Relaxed structures: amorphous SiO2/HfO2 with an oxide layer of 50% Ce and 50% Yb

Each slab has the added oxide between SiO2 below and HfO2 above. Learned potentials melted, quenched and relaxed it. DFT then relaxed only its middle, for up to 12 steps.

A slab (Ce4Hf24O110Si24Yb4), relaxed in r2SCAN:
166
Lattice="10.5 0 0 0 10.5 0 0 0 30" pbc="T T F"
O 2.502 4.258 5.409
O 5.231 5.897 5.631
O 10.445 3.09 5.828
Si 3.899 4.96 6.059
O 7.493 2.953 6.253
O 7.966 6.501 6.288
Si 1.437 3.488 6.422
O 4.702 3.563 6.386
Si 9.06 3.06 6.768
Si 6.396 6.218 6.775
O 0.376 6.528 6.801
O 3.147 6.063 7.031
O 2.119 2.193 7.086
Si 6.14 3.351 7.136
Si 9.309 6.097 7.171
O 9.16 4.525 7.412
O 5.918 7.503 7.631
O 6.425 4.864 7.713
Si 1.668 5.991 7.722
O 9.197 1.808 7.801
O 1.319 4.409 7.782
O 5.834 2.175 8.205
O 5.696 10.062 8.37
O 3.481 0.656 8.451
Si 2.323 1.757 8.639
O 9.209 6.753 8.619
Si 6.169 8.598 8.791
Si 5.029 0.92 8.87
O 7.749 8.847 8.982
O 0.892 1.212 9.16
O 1.892 6.64 9.201
Si 9.854 1.72 9.284
O 2.433 2.96 9.729
Si 8.848 7.881 9.666
O 10.127 3.186 9.954
O 10.144 8.745 10.075
O 5.53 8.194 10.22
O 9.281 0.683 10.39
O 5.044 1.183 10.466
Si 1.112 3.369 10.652
Si 2.113 6.277 10.79
O 1.229 4.914 11.05
O 8.341 7.076 10.964
O 3.698 5.996 11.077
Si 10.252 10.014 11.052
O 4.315 3.517 11.339
O 1.306 10.422 11.321
O 6.335 5.26 11.399
Si 4.665 2.015 11.81
Si 4.754 4.994 11.795
Si 5.692 8.708 11.775
O 1.487 7.239 11.926
O 1.094 2.45 11.996
Si 7.373 6.372 12.028
O 6.622 9.985 11.951
Si 1.769 1.041 12.416
O 4.205 8.841 12.426
O 3.369 1.257 12.506
O 9.648 9.707 12.535
O 6.395 7.502 12.649
O 5.84 2.193 12.904
O 8.297 5.67 13.162
O 4.767 5.035 13.418
Yb 7.187 0.71 13.486
Ce 0.396 6.225 13.594
O 1.161 0.429 13.816
O 1.64 4.754 13.87
Si 10.268 10.023 14.037
O 8.287 2.691 14.051
Ce 6.974 4.215 14.354
Ce 3.605 8.735 14.418
O 9.059 0.404 14.66
O 5.416 10.2 14.731
O 0.1 8.667 14.809
O 2.198 7.047 14.907
Yb 3.404 5.264 15.049
O 4.671 7.193 15.573
O 6.686 1.646 15.803
O 10.336 6.131 15.861
Hf 8.912 1.946 16.094
O 5.325 4.567 16.079
O 7.514 6.334 16.101
Si 5.874 0.273 16.156
O 0.052 3.063 16.217
O 7.971 3.811 16.318
O 2.624 9.324 16.282
Yb 1.03 7.792 16.593
O 2.467 4.272 16.761
O 2.117 1.564 17.045
Si 1.443 3.022 17.022
Hf 5.77 6.472 17.036
O 6.847 9.796 16.974
O 9.779 0.448 17.116
O 4.797 0.709 17.348
Ce 9.022 5.582 17.345
Yb 6.051 3.075 17.474
Hf 2.806 10.406 17.924
O 9.219 7.838 18.2
O 7.972 2.214 18.29
O 6.685 4.941 18.337
O 4.176 6.238 18.393
O 1.206 6.386 18.466
O 1.086 3.445 18.607
O 6.465 7.728 18.557
O 1.202 9.15 18.554
Hf 9.714 9.781 18.607
O 4.296 3.433 18.757
O 4.185 9.091 18.785
Hf 6.039 9.855 18.808
Hf 2.722 4.928 18.916
O 7.946 10.03 19.571
O 2.653 1.06 19.728
O 10.054 0.834 19.947
O 5.926 1.147 19.874
Si 6.943 5.038 19.947
O 8.43 5.765 19.88
Hf 4.444 7.453 20.136
Hf 1.205 7.612 20.145
Hf 7.895 7.723 20.123
Hf 8.119 1.737 20.155
Hf 4.216 2.163 20.228
Hf 0.866 2.289 20.255
O 2.75 6.205 20.474
O 6.611 3.572 20.589
O 6.06 6.184 20.646
O 9.816 8.464 20.644
O 9.629 3.214 20.684
O 2.627 3.51 20.706
O 2.732 8.685 20.749
O 6.089 8.778 20.723
O 0.954 2.257 22.318
O 4.451 2.257 22.319
O 7.953 2.26 22.318
O 0.955 7.507 22.32
O 4.452 7.507 22.322
O 7.956 7.508 22.321
O 0.959 4.784 22.515
O 4.458 4.784 22.515
O 7.959 4.786 22.512
O 0.958 10.033 22.514
O 4.457 10.033 22.515
O 7.958 10.034 22.512
Hf 2.708 3.669 22.805
Hf 6.208 3.67 22.802
Hf 9.708 3.671 22.802
Hf 2.707 8.919 22.806
Hf 6.207 8.921 22.804
Hf 9.707 8.92 22.805
Hf 0.958 1.006 23.902
Hf 4.458 1.006 23.903
Hf 7.958 1.007 23.901
Hf 0.96 6.255 23.905
Hf 4.46 6.254 23.905
Hf 7.959 6.255 23.904
O 2.704 2.299 24.277
O 6.205 2.3 24.274
O 9.705 2.3 24.274
O 2.71 5.107 24.33
O 6.21 5.109 24.328
O 9.709 5.109 24.328
O 2.705 7.549 24.28
O 6.205 7.55 24.276
O 9.707 7.55 24.278
O 2.708 10.358 24.329
O 6.209 10.359 24.328
O 9.708 10.358 24.328

A slab (Ce4Hf24O110Si24Yb4), relaxed in r2SCAN:
166
Lattice="10.5 0 0 0 10.5 0 0 0 29" pbc="T T F"
O 4.016 4.548 5.246
O 9.2 5.596 5.318
O 5.059 8.904 5.327
O 1.372 5.433 5.365
O 3.246 7.139 5.425
O 6.581 5.103 5.452
O 7.426 7.683 5.491
O 5.934 2.507 5.61
O 7.062 10.428 5.564
O 8.515 2.015 5.713
O 2.529 9.743 5.704
Si 2.9 5.617 5.833
O 0.161 3.307 5.886
Si 5.436 4.038 5.917
Si 7.759 6.128 5.9
O 0.315 0.647 6.016
Si 0.003 4.905 6.039
Si 3.629 8.592 5.997
Si 6.535 8.962 5.993
Si 7.073 1.446 6.143
Si 9.963 1.967 6.416
Si 1.467 10.311 6.789
O 5.168 4.098 7.533
O 2.956 5.472 7.459
O 7.894 6.068 7.511
O 0.84 8.974 7.507
O 10.377 5.223 7.638
O 3.792 8.636 7.633
O 6.391 8.9 7.632
O 7.075 1.338 7.762
O 2.117 0.875 7.862
O 9.82 1.981 8.036
O 5.305 6.587 7.992
O 4.625 1.343 8.341
Si 4.356 5.309 8.257
Si 5.158 8.145 8.374
Si 9.157 5.873 8.491
Si 10.302 8.858 8.791
O 9.3 10.127 8.784
Si 8.621 1.141 8.915
O 9.586 7.41 8.89
Si 3.134 1.187 9.033
Si 5.86 1.352 9.47
O 8.899 4.924 9.726
O 4.047 4.98 9.766
O 7.242 0.448 9.851
O 6.282 2.883 9.924
O 5.199 8.303 9.991
O 3.019 10.302 9.953
O 2.777 2.33 10.092
O 8.912 2.2 10.235
O 0.678 8.958 10.168
Si 9.039 3.725 10.781
Si 2.041 9.408 10.848
O 5.115 0.877 10.951
O 2.869 8.071 11.26
Si 3.975 4.928 11.353
Si 4.457 7.83 11.365
Si 6.408 3.131 11.525
O 10.41 3.866 11.618
O 7.736 4.072 11.764
O 2.451 4.843 11.829
O 4.696 6.308 11.798
Yb 3.212 1.506 11.947
O 4.907 3.704 11.954
O 8.899 9.291 12.007
Ce 7.126 10.256 12.085
O 1.77 10.293 12.199
O 6.922 1.92 12.507
O 5.14 8.733 12.538
Si 1.104 4.337 12.618
O 1.673 2.955 13.337
Ce 10.47 9.385 13.56
O 0.579 5.412 13.668
O 3.884 1.77 14.007
O 9.001 0.46 14.098
Si 5.44 8.382 14.179
O 6.976 8.97 14.155
Yb 8.069 2.566 14.363
O 5.462 6.818 14.493
O 6.081 3.4 14.601
O 6.266 0.891 14.861
Si 5.205 2.085 14.913
O 8.414 4.561 14.959
O 9.938 7.943 15.127
O 4.41 9.197 15.064
Hf 2.477 3.127 15.215
O 1.292 9.666 15.245
O 3.688 4.778 15.396
Yb 10.139 5.632 15.543
Ce 6.461 5.37 15.737
Ce 7.801 10.143 15.875
O 0.967 4.053 16.119
Yb 3.175 10.454 16.168
O 4.372 2.286 16.299
O 1.854 1.695 16.424
O 8.183 1.746 16.383
O 1.59 6.722 16.519
O 7.713 6.938 16.467
Hf 0.64 8.426 16.779
Hf 3.182 5.657 17.015
O 6.685 4.1 17.628
O 6.752 9.366 17.632
O 9.475 9.4 17.594
O 2.231 9.248 17.654
O 9.518 4.037 17.779
O 2.835 3.936 17.851
O 4.93 6.049 17.901
Hf 0.907 2.962 17.975
O 4.253 0.317 18.098
O 9.989 6.878 18.201
Hf 8.145 7.793 18.195
Hf 8.02 2.535 18.26
Hf 4.133 2.403 18.366
O 10.075 1.559 18.468
O 6.064 1.795 18.55
O 2.366 1.639 19.101
Hf 6.098 5.053 19.304
Hf 6.155 10.394 19.296
Hf 9.572 5.204 19.399
O 7.687 6.336 19.409
Hf 2.744 10.161 19.407
Hf 9.621 10.403 19.463
O 7.945 0.994 19.596
O 0.702 4.039 19.728
O 4.675 3.726 19.824
O 7.945 3.884 19.878
O 7.98 9.059 19.862
O 0.876 9.414 19.89
O 4.495 9.258 19.952
O 2.682 5.135 21.513
O 6.184 5.136 21.512
O 9.682 5.135 21.512
O 2.681 10.387 21.525
O 6.184 10.386 21.523
O 9.68 10.386 21.527
O 2.682 2.606 21.712
O 6.179 2.607 21.713
O 9.68 2.607 21.714
O 2.682 7.861 21.717
O 6.18 7.859 21.716
O 9.682 7.86 21.718
Hf 0.932 3.721 21.994
Hf 4.431 3.72 21.996
Hf 7.93 3.722 21.995
Hf 0.932 8.974 22.009
Hf 4.432 8.973 22.007
Hf 7.931 8.974 22.008
Hf 2.681 1.137 23.107
Hf 6.181 1.135 23.106
Hf 9.68 1.139 23.108
Hf 2.681 6.382 23.099
Hf 6.18 6.383 23.099
Hf 9.681 6.381 23.099
O 0.931 2.283 23.524
O 4.429 2.281 23.527
O 7.929 2.283 23.525
O 0.931 5.086 23.469
O 4.432 5.086 23.47
O 7.934 5.087 23.469
O 0.931 7.527 23.528
O 4.43 7.527 23.529
O 7.929 7.527 23.528
O 0.932 10.341 23.484
O 4.435 10.339 23.481
O 7.929 10.34 23.483

A slab (Ce4Hf24O110Si24Yb4), relaxed in r2SCAN:
166
Lattice="10.5 0 0 0 10.5 0 0 0 29" pbc="T T F"
O 6.726 3.791 5.028
O 4.233 2.712 5.098
O 1.91 1.123 5.487
O 9.252 4.657 5.524
Si 5.255 3.833 5.713
O 4.84 5.424 5.691
O 0.233 6.815 5.841
O 0.331 9.541 5.863
Si 3.357 1.663 6.014
Si 7.985 3.82 6.056
O 4.16 0.255 6.242
O 8.543 8.26 6.316
O 8.288 2.269 6.374
Si 10.364 5.351 6.479
Si 10.164 8.204 6.476
Si 1.011 0.326 6.589
O 1.026 4.237 6.622
O 6.202 9.382 6.715
O 4.175 7.852 6.848
Si 4.406 6.244 7.057
Si 4.647 9.438 7.095
O 10.489 1.35 7.294
O 2.946 2.609 7.295
O 5.408 3.419 7.309
O 7.623 4.59 7.446
O 3.037 5.492 7.448
Si 7.622 9.087 7.369
Si 8.918 1.454 7.612
Si 2.288 4.052 7.623
O 8.337 10.475 7.706
O 1.908 10.267 7.813
O 9.9 5.67 8.011
O 10.433 8.205 8.09
Si 6.268 4.406 8.299
O 5.475 5.844 8.266
O 4.267 9.809 8.636
O 7.386 8.302 8.754
O 8.599 2.178 9.01
Si 10.288 6.881 9.017
Si 2.791 10.281 9.169
O 2.104 4.093 9.267
O 6.529 3.672 9.71
O 1.202 6.554 9.737
O 2.768 1.231 9.882
Si 7.569 2.511 10.209
O 9.125 7.062 10.16
O 2.208 9.178 10.204
Si 2.227 5.415 10.279
Si 7.664 7.815 10.262
O 3.731 6.011 10.548
O 6.826 1.139 10.685
O 6.438 6.851 10.73
O 7.773 9.136 11.214
O 8.463 3.048 11.434
Ce 1.825 2.261 11.495
Si 5.022 6.506 11.494
O 1.561 4.812 11.629
O 0.873 0.374 11.733
Si 7.196 0.025 11.829
Si 1.804 9.533 11.752
O 4.576 7.887 12.216
O 3.534 2.974 12.426
O 3.201 10.116 12.43
O 1.232 8.278 12.542
O 5.302 5.332 12.571
O 5.871 10.16 12.69
O 8.368 0.74 12.758
Si 8.779 2.391 12.895
Yb 0.899 6.294 13.038
Si 4.497 9.311 12.98
O 10.387 2.572 13.185
O 9.346 6.389 13.446
Hf 4.174 4.233 13.751
O 2.963 5.799 14.005
O 7.927 3.047 14.056
O 4.308 9.177 14.579
O 2.76 2.971 15.046
O 1.041 0.58 15.168
O 0.822 5.545 15.159
O 7.588 8.344 15.162
Ce 9.115 9.929 15.227
O 5.218 3.333 15.329
O 7.221 0.515 15.414
Ce 0.527 2.683 15.414
Ce 8.848 6.309 15.358
Si 2.329 6.124 15.547
O 2.286 7.687 15.825
Yb 5.957 9.478 15.891
Yb 2.512 9.726 15.976
O 4.231 0.917 16.15
Si 3.961 2.532 16.061
Yb 7.469 2.559 16.066
O 10.027 8.136 16.057
O 9.406 1.416 16.238
O 9.235 4.216 16.204
O 3.282 5.256 16.511
O 3.596 2.845 17.646
O 8.652 6.392 17.718
O 6.096 2.397 17.813
O 0.684 2.791 17.798
O 6.052 6.087 17.751
O 8.658 9.775 17.758
O 0.652 9.91 17.883
O 5.946 9.943 17.938
O 0.575 6.216 18.013
O 3.274 9.821 18.014
Hf 9.949 8.057 18.136
O 8.613 2.784 18.152
Hf 9.685 4.591 18.231
Hf 4.399 5.143 18.212
Hf 4.621 0.942 18.342
Hf 9.684 1.018 18.305
O 3.501 6.792 18.791
Hf 1.929 2.836 19.436
Hf 7.14 6.392 19.385
Hf 1.908 9.968 19.442
Hf 7.111 2.819 19.509
Hf 1.844 6.19 19.539
Hf 7.206 9.667 19.475
O 2.997 4.469 19.598
O 8.266 4.672 19.639
O 8.507 8.038 19.589
O 8.286 0.939 19.724
O 3.075 1.189 19.678
O 0.866 8.112 19.816
O 0.56 1.065 19.89
O 0.499 4.432 19.915
O 5.74 4.515 19.862
O 5.781 1.06 19.996
O 5.985 8.039 19.992
O 1.737 2.799 21.587
O 6.987 2.801 21.586
O 1.735 6.289 21.588
O 6.986 6.292 21.588
O 1.733 9.79 21.584
O 6.983 9.795 21.583
O 4.46 2.792 21.787
O 9.708 2.793 21.781
O 4.457 6.289 21.787
O 9.707 6.292 21.784
O 4.455 9.787 21.781
O 9.706 9.793 21.775
Hf 0.321 1.043 22.066
Hf 5.569 1.039 22.068
Hf 0.324 4.542 22.071
Hf 5.574 4.541 22.074
Hf 0.32 8.042 22.067
Hf 5.569 8.039 22.07
Hf 2.985 2.789 23.174
Hf 8.235 2.791 23.17
Hf 2.983 6.287 23.175
Hf 8.235 6.292 23.173
Hf 2.982 9.786 23.171
Hf 8.234 9.791 23.166
O 1.687 1.043 23.54
O 6.938 1.045 23.54
O 1.69 4.542 23.548
O 6.941 4.545 23.55
O 1.686 8.039 23.543
O 6.939 8.046 23.541
O 4.127 1.034 23.593
O 9.379 1.039 23.591
O 4.133 4.537 23.6
O 9.383 4.54 23.594
O 4.128 8.039 23.598
O 9.379 8.045 23.592

A slab (Ce4Hf24O110Si24Yb4), relaxed in r2SCAN:
166
Lattice="10.5 0 0 0 10.5 0 0 0 30" pbc="T T F"
O 2.177 1.953 5.368
O 4.917 3.121 5.63
O 10.025 1.533 5.786
O 7.594 2.522 5.882
O 1.139 9.95 5.888
O 7.888 10.375 6.015
Si 1.027 1.058 6.146
Si 3.613 2.255 6.14
O 4.228 0.771 6.314
Si 8.544 1.323 6.43
O 7.317 7.693 6.412
Si 6.32 3.353 6.467
O 6.665 4.953 6.474
O 0.892 7.412 6.626
O 9.104 5.886 6.747
O 3.289 8.769 6.766
Si 1.653 8.799 6.935
O 0.946 4.78 6.968
Si 7.343 9.203 7.015
Si 7.544 6.204 7.054
Si 0.102 6.146 7.276
Si 4.272 9.977 7.284
O 3.107 3.1 7.441
O 5.803 9.532 7.406
O 1.308 1.248 7.751
O 6.145 2.661 7.945
Si 2.081 4.221 7.976
O 8.712 1.345 8.075
O 3.034 5.487 8.331
O 8.376 9.32 8.295
O 1.35 9.315 8.476
O 7.179 6.339 8.633
O 3.615 0.023 8.669
Si 2.012 0.276 8.863
O 10.498 6.438 8.856
Si 8.544 0.18 9.199
O 1.514 3.637 9.378
O 4.857 6.888 9.447
Si 6.002 2.917 9.58
Si 3.392 6.277 9.72
O 7.011 0.348 9.817
Si 6.186 6.099 9.846
O 5.935 4.499 9.877
O 4.758 2.135 10.155
O 2.535 7.461 10.329
O 1.808 0.693 10.382
Yb 4.982 0.102 10.488
Si 10.209 6.183 10.459
O 9.24 0.529 10.614
O 7.304 2.632 10.628
O 8.944 5.177 10.617
O 3.365 5.019 10.81
Si 1.996 4.138 10.854
O 0.881 5.258 11.256
O 6.68 6.409 11.339
Si 7.867 1.218 11.361
O 10.313 7.498 11.355
O 5.257 8.876 11.601
O 2.133 2.875 11.832
Si 2.006 1.255 11.921
Ce 7.603 4.702 12.147
Yb 1.718 7.385 12.223
O 6.76 0.365 12.255
O 3.508 0.537 12.279
O 8.616 2.062 12.588
Si 6.206 9.383 12.77
O 1.053 0.794 13.081
O 7.426 8.467 13.191
O 5.638 4.388 13.488
O 8.713 6.052 13.632
O 2.674 8.789 13.631
O 2.191 5.838 13.659
Si 3.554 10.15 13.697
O 5.149 9.746 14.007
Si 8.969 2.254 14.171
O 10.386 3.055 14.285
Si 8.018 7.397 14.28
O 7.854 3.424 14.546
O 5.699 1.911 14.554
Si 6.224 3.413 14.665
Yb 3.853 5.177 14.773
Ce 0.365 5.196 14.948
O 3.057 0.517 14.978
O 9.114 0.977 15.132
O 9.104 8.235 15.119
Yb 1.018 1.39 15.238
O 6.715 6.928 15.154
O 2.431 3.903 15.696
O 1.062 6.948 15.871
O 5.681 4.112 16.014
Ce 2.171 8.62 16.102
Ce 5.352 0.733 16.314
O 3.949 6.723 16.282
O 0.549 10.02 16.252
O 6.932 9.59 16.428
Hf 5.688 7.953 16.514
Hf 9.035 9.655 16.523
O 4.263 9.337 16.583
O 10.119 4.705 16.803
O 6.94 2.032 17.449
O 0.978 2.076 17.397
O 3.944 1.892 17.603
Hf 2.493 3.395 17.684
O 9.037 8.269 17.906
Hf 6.239 3.839 17.985
O 4.33 4.546 18.186
O 2.245 7.994 18.291
O 9.143 0.514 18.36
O 7.832 4.901 18.36
O 1.779 5.133 18.43
Hf 3.428 6.309 18.377
O 5.443 7.478 18.387
Hf 9.786 4.864 18.716
O 5.649 0.086 18.811
O 2.171 0.149 19.075
Hf 0.399 1.208 19.193
Hf 7.391 1.073 19.28
Hf 3.929 1.041 19.487
O 9.474 2.977 19.477
O 2.228 2.619 19.62
O 5.778 2.659 19.643
Hf 9.102 8.276 19.863
O 10.209 6.49 20.003
Hf 5.819 8.577 20.044
Hf 2.179 8.836 20.08
O 0.238 9.481 20.124
O 7.533 9.66 20.113
O 3.687 6.936 20.236
O 7.32 7.103 20.287
O 4.013 9.622 20.42
O 0.395 4.311 21.163
O 3.883 4.333 21.162
O 7.392 4.301 21.181
O 0.346 1.699 21.282
O 7.545 1.717 21.267
O 3.929 1.809 21.362
Hf 9.134 3.331 21.587
Hf 2.139 3.361 21.551
Hf 5.621 3.394 21.595
O 2.096 7.768 21.932
O 5.598 7.767 21.927
O 9.11 7.764 21.931
Hf 0.368 6.23 22.131
Hf 3.868 6.234 22.129
Hf 7.373 6.231 22.129
O 2.117 5.245 22.628
O 5.618 5.247 22.626
O 9.117 5.241 22.637
O 2.101 10.338 22.609
O 5.606 10.34 22.597
O 9.101 10.334 22.612
Hf 3.848 0.939 23.146
Hf 0.347 0.937 23.156
Hf 7.349 0.939 23.158
O 2.107 2.275 23.311
O 5.605 2.275 23.314
O 9.108 2.271 23.329
Hf 2.104 8.67 23.738
Hf 5.604 8.675 23.733
Hf 9.107 8.667 23.739
O 0.358 7.416 23.876
O 3.857 7.42 23.87
O 7.358 7.422 23.867
O 3.86 9.861 24.449
O 0.353 9.857 24.458
O 7.347 9.86 24.458

A slab (Ce4Hf24O110Si24Yb4), relaxed in r2SCAN:
166
Lattice="10.5 0 0 0 10.5 0 0 0 29" pbc="T T F"
O 7.251 0.693 5.097
O 0.292 7.362 5.128
O 4.544 0.043 5.181
O 9.718 9.804 5.213
O 3.735 7.748 5.322
O 1.915 9.595 5.253
O 0.119 4.393 5.546
O 5.562 2.706 5.571
Si 5.759 1.071 5.734
Si 0.486 8.895 5.698
Si 3.477 9.357 5.703
Si 8.717 0.44 5.829
O 9.642 1.796 5.828
O 4.323 5.068 5.828
Si 0.344 5.976 6.024
Si 3.5 6.407 6.284
Si 5.507 4.121 6.443
Si 10.071 3.192 6.54
O 1.92 6.02 6.502
O 6.832 5.11 6.575
O 9.479 6.137 6.954
O 5.866 0.78 7.331
O 8.721 3.647 7.305
O 0.529 8.757 7.332
O 3.595 9.379 7.332
O 8.28 10.356 7.301
Si 8.234 5.179 7.442
O 4.152 6.838 7.711
O 6.113 8.684 7.717
O 0.654 3.058 7.756
O 5.189 3.599 7.951
Si 6.819 10.139 7.984
Si 4.563 8.34 8.136
O 0.574 0.648 8.328
Si 0.458 9.596 8.704
O 2.864 2.141 8.833
Si 1.229 2.083 8.862
O 7.917 5.649 8.923
Si 4.146 3.163 9.162
O 10.28 6.916 9.627
O 1.607 8.854 9.59
O 7.031 9.969 9.617
O 3.542 4.528 9.707
O 4.434 8.414 9.751
O 9.726 9.641 9.805
Si 8.896 6.211 10.081
O 0.549 2.685 10.216
O 5.034 2.468 10.338
Si 1.019 7.595 10.48
O 7.905 7.394 10.649
O 2.125 6.539 10.785
Si 7.344 8.916 10.838
O 9.374 4.883 10.899
Ce 4.19 6.021 11.069
O 4.244 0.198 11.186
Si 10.48 3.749 11.314
Si 4.433 9.128 11.255
Si 9.906 9.621 11.445
Si 4.883 1.61 11.706
O 5.984 8.756 11.73
O 0.3 8.313 11.781
O 1.262 4.443 11.98
O 8.364 9.496 11.973
O 10.477 0.452 12.08
O 5.789 5.435 12.108
O 3.495 8.294 12.202
O 6.382 1.339 12.315
O 9.788 2.906 12.494
O 3.922 2.206 12.857
O 3.356 5.47 13.185
Si 10.134 1.531 13.255
Si 1.771 5.104 13.346
Si 7.038 1.508 13.801
O 1.05 6.415 13.941
O 8.694 1.264 14.004
O 0.89 1.436 14.248
Yb 5.334 4.87 14.158
Yb 2.855 7.691 14.245
O 6.76 3.029 14.293
O 5.032 7.397 14.317
Ce 6.821 8.146 14.31
O 1.656 4.003 14.546
O 6.71 0.1 14.637
Hf 2.938 2.467 14.628
O 2.296 9.434 15.071
O 4.25 3.586 15.374
O 9.532 4.595 15.408
O 9.82 9.552 15.391
O 6.723 5.8 15.54
Hf 1.004 0.062 15.913
Hf 8.328 0.092 16.125
Yb 7.761 3.862 16.136
O 2.676 6.544 16.13
Ce 0.627 5.448 16.182
O 7.359 8.453 16.244
O 2.56 1.468 16.282
O 9.902 1.358 16.631
O 7.251 1.821 16.792
Hf 6.556 6.782 17.485
O 4.847 7.837 17.648
O 7.863 5.17 17.878
Hf 3.315 6.512 18.017
O 1.189 10.388 17.998
O 5.035 0.153 18.087
O 5.08 5.429 18.065
O 8.38 10.35 18.15
O 1.409 5.685 18.167
O 10.18 3.633 18.318
Ce 3.232 1.46 18.424
Hf 6.685 1.206 18.642
Hf 10.075 1.554 18.62
O 3.138 3.608 18.566
O 7.072 7.854 19.118
O 2.823 8.034 19.234
O 5.331 2.465 19.288
O 8.284 2.348 19.383
O 10.189 8.13 19.414
O 1.298 2.163 19.478
Yb 4.884 9.076 19.512
Hf 1.352 4.196 19.586
Hf 8.517 4.339 19.608
Hf 4.85 4.303 19.714
Hf 1.301 9.234 19.695
Hf 8.504 9.077 19.757
O 3.119 10.487 20.142
O 10.103 0.108 20.197
O 6.675 5.06 20.234
O 3.163 5.396 20.195
O 6.722 10.375 20.197
O 10.164 5.219 20.278
O 1.407 4.039 21.831
O 4.906 4.037 21.829
O 8.404 4.04 21.832
O 1.408 9.29 21.828
O 4.905 9.286 21.83
O 8.404 9.289 21.827
O 1.407 1.316 22.024
O 4.906 1.313 22.024
O 8.405 1.315 22.023
O 1.405 6.564 22.022
O 4.906 6.562 22.024
O 8.405 6.564 22.023
Hf 3.155 0.199 22.315
Hf 6.655 0.199 22.314
Hf 10.155 0.202 22.311
Hf 3.154 5.448 22.312
Hf 6.654 5.448 22.315
Hf 10.155 5.45 22.315
Hf 1.407 2.785 23.415
Hf 4.906 2.784 23.413
Hf 8.406 2.784 23.415
Hf 1.407 8.035 23.411
Hf 4.906 8.032 23.413
Hf 8.406 8.035 23.411
O 3.156 1.635 23.842
O 6.656 1.635 23.84
O 10.156 1.636 23.839
O 3.156 4.076 23.786
O 6.653 4.075 23.787
O 10.155 4.078 23.788
O 3.155 6.884 23.837
O 6.656 6.884 23.84
O 10.156 6.887 23.839
O 3.155 9.325 23.787
O 6.656 9.326 23.786
O 10.155 9.328 23.78
